Relaxed point defects in La3GaO6 (Cmc21)

Each is one defect in a periodic cell, named by the atoms that it adds and removes. Nearby atoms may have rearranged, and its site needn't be the most stable one. Unless it was free, the lattice is the bulk crystal's, which may come from another functional.

Ga in place of one O atom (Ga7La18O35, charge -2, atomic moments summing to 0.6 μB), loosely relaxed in r2SCAN:
60
Lattice="-4.7012 5.9138 -5.6849 -4.7012 -5.9138 -5.6849 -9.4024 0 5.6849" pbc="T T T"
O -10.86 0.153 -9.826
La -9.368 -1.22 -8.507
O -14.147 -0.52 -7.327
O -7.973 2.692 -7.097
O -5.992 -2.969 -7.041
O -10.923 -0.179 -6.98
O -7.864 -0.17 -6.94
La -9.437 1.231 -5.713
La -12.264 -1.286 -5.462
La -15.863 -1.218 -5.464
La -7.475 4.645 -5.518
Ga -9.412 -3.761 -5.348
La -6.538 -1.281 -5.323
Ga -4.655 2.252 -5.267
Ga -14.145 2.243 -5.235
O -4.693 0.497 -4.684
O -14.111 0.502 -4.553
O -10.847 -2.87 -4.382
O -6.058 3.105 -4.361
O -8.027 -2.851 -4.325
O -4.702 -2.681 -4.257
O -12.709 3.025 -4.301
O -14.116 -2.559 -4.171
O -9.382 3.369 -4.226
O -17.231 0.139 -4.119
O -10.942 0.121 -4.113
O -8.005 0.135 -4.122
La -9.474 -1.279 -2.836
La -11.195 -4.654 -2.672
La -6.801 1.491 -2.698
La -7.589 -4.666 -2.649
La -15.913 1.247 -2.553
La -12.321 1.239 -2.601
La -2.598 1.522 -2.648
Ga -4.694 -2.26 -2.391
Ga -13.997 -2.197 -2.359
Ga -9.503 3.702 -2.421
O -14.045 -0.453 -1.736
Ga -4.705 -0.067 -1.592
O -12.579 -3.018 -1.463
O -10.903 2.856 -1.501
O -9.393 -3.372 -1.373
O -6.143 -3.21 -1.443
O -14.117 2.577 -1.405
O -8.115 2.899 -1.41
O -4.7 2.881 -1.393
O -10.978 -0.14 -1.252
O -8.105 -0.124 -1.291
O -1.309 -0.074 -1.283
La -14.005 -4.66 0.041
La -9.457 1.237 0.009
La -6.653 -1.33 0.149
La -12.33 -1.235 0.348
O -12.629 3.106 1.276
O -10.841 -2.851 1.398
O -4.704 0.585 1.417
O -7.932 0.123 1.544
O -10.858 0.138 1.57
La -9.369 -1.246 2.879
O -7.826 -0.134 4.388

Ga in place of one La atom (Ga7La17O36, charge -2), loosely relaxed in r2SCAN:
60
Lattice="-4.7012 5.9138 -5.6849 -4.7012 -5.9138 -5.6849 -9.4024 0 5.6849" pbc="T T T"
O -10.841 0.145 -9.87
La -9.382 -1.213 -8.513
O -14.249 -0.628 -7.34
O -6.152 -3.061 -7.199
O -7.928 2.876 -7.17
O -10.887 -0.063 -7.006
O -7.89 -0.099 -6.962
La -9.376 1.238 -5.621
La -15.934 -1.297 -5.481
La -12.328 -1.201 -5.535
La -6.326 -1.183 -5.472
La -7.58 4.729 -5.444
Ga -9.438 -3.599 -5.305
Ga -13.983 2.281 -5.289
Ga -4.8 2.341 -5.228
O -14.048 0.536 -4.62
O -10.882 -2.834 -4.388
O -8.051 -2.713 -4.434
O -5.003 0.682 -4.445
O -14.138 -2.519 -4.334
O -12.6 3.046 -4.259
O -6.18 3.203 -4.29
O -17.298 0.156 -4.162
O -9.368 3.383 -4.22
O -10.931 0.128 -4.091
O -7.928 0.133 -4.103
O -5.286 -2.913 -3.954
La -7.273 -4.34 -2.8
La -9.432 -1.256 -2.832
La -2.9 1.199 -2.696
La -15.935 1.29 -2.679
La -11.14 -4.676 -2.623
La -6.557 1.278 -2.618
Ga -14.12 -2.27 -2.474
La -12.35 1.099 -2.489
Ga -4.685 -2.261 -2.357
Ga -9.458 3.583 -2.39
O -14.325 -0.484 -1.952
O -12.727 -3.245 -1.755
O -4.665 -0.512 -1.727
O -9.244 -3.412 -1.456
O -4.725 2.534 -1.459
O -10.856 2.704 -1.477
O -8.003 2.836 -1.469
O -14.127 2.532 -1.379
O -6.054 -3.031 -1.25
O -7.897 -0.181 -1.273
O -1.481 -0.113 -1.309
O -10.906 -0.296 -1.192
La -14.051 -4.584 -0.072
La -9.397 1.202 0.023
La -6.495 -1.255 0.285
Ga -11.961 -1.277 0.389
O -4.659 0.576 1.1
O -10.716 -2.801 1.277
O -12.714 3.061 1.353
O -10.829 0.135 1.562
O -7.88 0.123 1.568
La -9.375 -1.259 2.856
O -7.886 -0.177 4.389

Ga in place of one La atom (Ga7La17O36, charge -1, atomic moments summing to 0.7 μB), loosely relaxed in r2SCAN:
60
Lattice="-4.7012 5.9138 -5.6849 -4.7012 -5.9138 -5.6849 -9.4024 0 5.6849" pbc="T T T"
O -10.85 0.148 -9.855
La -9.381 -1.218 -8.51
O -14.242 -0.626 -7.329
O -6.136 -3.069 -7.204
O -7.936 2.883 -7.159
O -10.89 -0.078 -6.991
O -7.894 -0.088 -6.97
La -9.383 1.249 -5.635
La -15.936 -1.297 -5.472
La -12.311 -1.222 -5.516
La -6.341 -1.189 -5.473
La -7.578 4.721 -5.446
Ga -9.42 -3.616 -5.297
Ga -4.789 2.32 -5.231
O -14.085 0.557 -4.592
O -10.859 -2.829 -4.383
O -8.023 -2.751 -4.403
O -4.952 0.649 -4.448
O -14.12 -2.534 -4.298
O -12.67 3.068 -4.257
O -6.172 3.181 -4.293
O -17.301 0.139 -4.16
O -9.391 3.393 -4.224
O -10.927 0.141 -4.083
O -7.919 0.14 -4.116
O -5.138 -2.826 -4.028
La -9.409 -1.267 -2.869
La -7.328 -4.411 -2.754
La -2.909 1.208 -2.684
La -15.972 1.278 -2.668
La -11.169 -4.653 -2.615
La -6.553 1.281 -2.617
La -12.376 1.108 -2.512
Ga -14.098 -2.254 -2.44
Ga -4.685 -2.242 -2.361
Ga -9.464 3.583 -2.389
O -14.315 -0.466 -1.917
O -4.683 -0.498 -1.701
O -12.683 -3.154 -1.643
O -9.259 -3.417 -1.471
O -4.71 2.53 -1.451
O -10.858 2.686 -1.477
O -8.009 2.834 -1.461
O -14.141 2.533 -1.389
O -6.075 -3.023 -1.302
O -7.92 -0.16 -1.271
O -1.488 -0.111 -1.317
O -10.926 -0.362 -1.192
La -14.065 -4.586 -0.05
La -9.383 1.232 0.021
Ga -11.721 -1.279 0.296
La -6.515 -1.25 0.277
Ga -9.305 -3.641 0.372
O -10.802 -2.772 1.146
O -4.675 0.566 1.123
O -12.708 3.057 1.349
O -10.903 0.047 1.516
O -7.918 0.144 1.573
La -9.373 -1.259 2.891
O -7.892 -0.169 4.385

One Ga vacancy (Ga15La48O96, charge -3), relaxed in r2SCAN:
159
Lattice="9.4024 0 11.3699 -9.4024 0 11.3699 9.4024 -11.8276 0" pbc="T T T"
O 1.436 -2.83 1.345
O 6.1 -8.755 1.376
La 4.703 -7.144 2.844
La -0.001 -1.234 2.827
La 6.601 -10.48 3.143
La 1.826 -4.634 3.062
O 3.287 -3.082 4.191
O 4.649 -9.273 4.29
O -0.002 -3.395 4.276
O 6.168 -6.06 4.388
O 3.197 -6.04 4.39
O -1.486 -0.217 4.375
O 1.484 -0.216 4.375
O 7.752 -9.163 4.574
O 11.048 -9.16 4.576
La 9.401 -10.531 5.649
La 4.711 -4.676 5.695
La 7.635 -7.214 5.816
La 1.824 -7.179 5.895
La -2.878 -1.258 5.897
La 2.88 -1.256 5.897
Ga 4.717 -9.537 6.123
Ga 0.001 -3.647 6.112
O 4.704 -11.284 6.816
O 14.1 -11.283 6.818
O -0.001 -5.384 6.809
O 3.255 -8.748 7.02
O 9.408 -5.286 7.042
O -1.429 -2.844 7.035
O 1.431 -2.845 7.033
O 6.077 -8.726 7.128
O 12.727 -8.724 7.129
O 7.97 -2.811 7.059
O 4.706 -2.53 7.131
O 9.4 -8.432 7.174
O 3.199 -5.773 7.23
O 6.191 -5.765 7.231
O 7.885 -11.711 7.255
O 10.92 -11.711 7.256
La 4.705 -7.152 8.53
La 0 -1.238 8.518
La 2.891 -10.562 8.726
La 6.527 -10.55 8.742
La 12.277 -10.55 8.743
La 7.579 -4.651 8.735
La -1.814 -4.663 8.755
La 1.814 -4.664 8.754
Ga -0.001 -8.17 8.928
Ga 9.4 -8.17 8.991
Ga -4.694 -2.265 8.965
Ga 4.693 -2.265 8.966
O 0.001 -6.426 9.621
O 9.402 -6.458 9.749
O -4.678 -0.527 9.664
O 4.675 -0.527 9.666
O 1.463 -8.985 9.764
O 7.973 -8.99 9.912
O 10.829 -8.99 9.911
O -3.257 -3.07 9.881
O 3.255 -3.07 9.881
O 6.111 -3.068 9.9
O 4.702 -9.294 9.982
O 14.102 -9.294 9.982
O 0 -3.375 9.98
O 9.403 -3.374 9.969
O 6.189 -6.054 10.089
O 12.618 -6.057 10.091
O -3.202 -6.028 10.075
O 3.202 -6.028 10.073
O -7.871 -0.156 10.057
O 7.871 -0.157 10.056
O -1.482 -0.132 10.085
O 1.482 -0.132 10.086
La -0.001 -10.55 11.35
La 9.402 -10.579 11.387
La -4.676 -4.669 11.387
La 4.674 -4.67 11.385
La -1.791 -7.218 11.62
La 1.79 -7.22 11.616
La 7.58 -7.165 11.595
La 11.225 -7.168 11.595
La -2.867 -1.259 11.59
La 2.867 -1.26 11.591
La -6.505 -1.229 11.611
La 6.506 -1.231 11.611
Ga 4.716 -9.57 11.814
Ga 14.09 -9.571 11.814
Ga 0 -3.635 11.819
Ga 9.402 -3.633 11.799
O 0 -8.47 12.325
O 4.756 -11.311 12.492
O 14.052 -11.312 12.494
O 0.001 -5.365 12.531
O 9.402 -5.36 12.531
O 3.302 -8.755 12.746
O 6.144 -8.746 12.728
O 12.66 -8.747 12.726
O -1.425 -2.821 12.738
O 1.425 -2.823 12.739
O 7.966 -2.83 12.716
O 9.402 -8.433 12.804
O -4.689 -2.526 12.819
O 4.69 -2.528 12.818
O 1.503 -11.668 12.917
O 7.904 -11.677 12.922
O 10.9 -11.678 12.922
O 17.302 -11.668 12.916
O -3.204 -5.766 12.943
O 3.202 -5.766 12.944
O 6.194 -5.762 12.922
O 12.608 -5.762 12.923
La 4.696 -7.143 14.215
La 0.001 -1.235 14.227
La 6.494 -10.567 14.436
La 12.31 -10.567 14.434
La 7.573 -4.633 14.431
La 2.797 -10.475 14.516
La -1.758 -4.689 14.491
La 1.753 -4.693 14.491
Ga 9.4 -8.175 14.637
Ga -4.678 -2.269 14.654
Ga 4.676 -2.27 14.653
O 9.398 -6.439 15.342
O -4.678 -0.538 15.371
O 4.675 -0.539 15.37
O 7.973 -8.983 15.553
O 10.829 -8.982 15.553
O -0.014 -6.017 15.643
O -3.261 -3.081 15.591
O 3.258 -3.082 15.588
O 6.112 -3.083 15.562
O 4.75 -9.274 15.661
O 0.002 -3.191 15.714
O 3.225 -6.062 15.758
O 6.2 -6.038 15.76
O -1.505 -0.114 15.763
O 1.504 -0.112 15.763
La 9.401 -10.573 17.049
La 4.685 -4.676 17.065
La 1.769 -7.217 17.195
La 7.576 -7.178 17.264
La -2.866 -1.27 17.271
La 2.866 -1.267 17.27
Ga 4.685 -9.536 17.494
Ga 0.004 -3.648 17.509
O 6.147 -8.747 18.391
O 1.438 -2.812 18.431
O 9.401 -8.427 18.45
O 4.696 -2.531 18.5
O 7.917 -11.68 18.593
O 10.887 -11.68 18.592
O 3.211 -5.768 18.602
O 6.202 -5.771 18.6
La 4.7 -7.151 19.901
La 0.001 -1.239 19.906
La 6.51 -10.564 20.097
La 1.826 -4.653 20.109
O 7.939 -8.986 21.135
O 3.291 -3.068 21.271
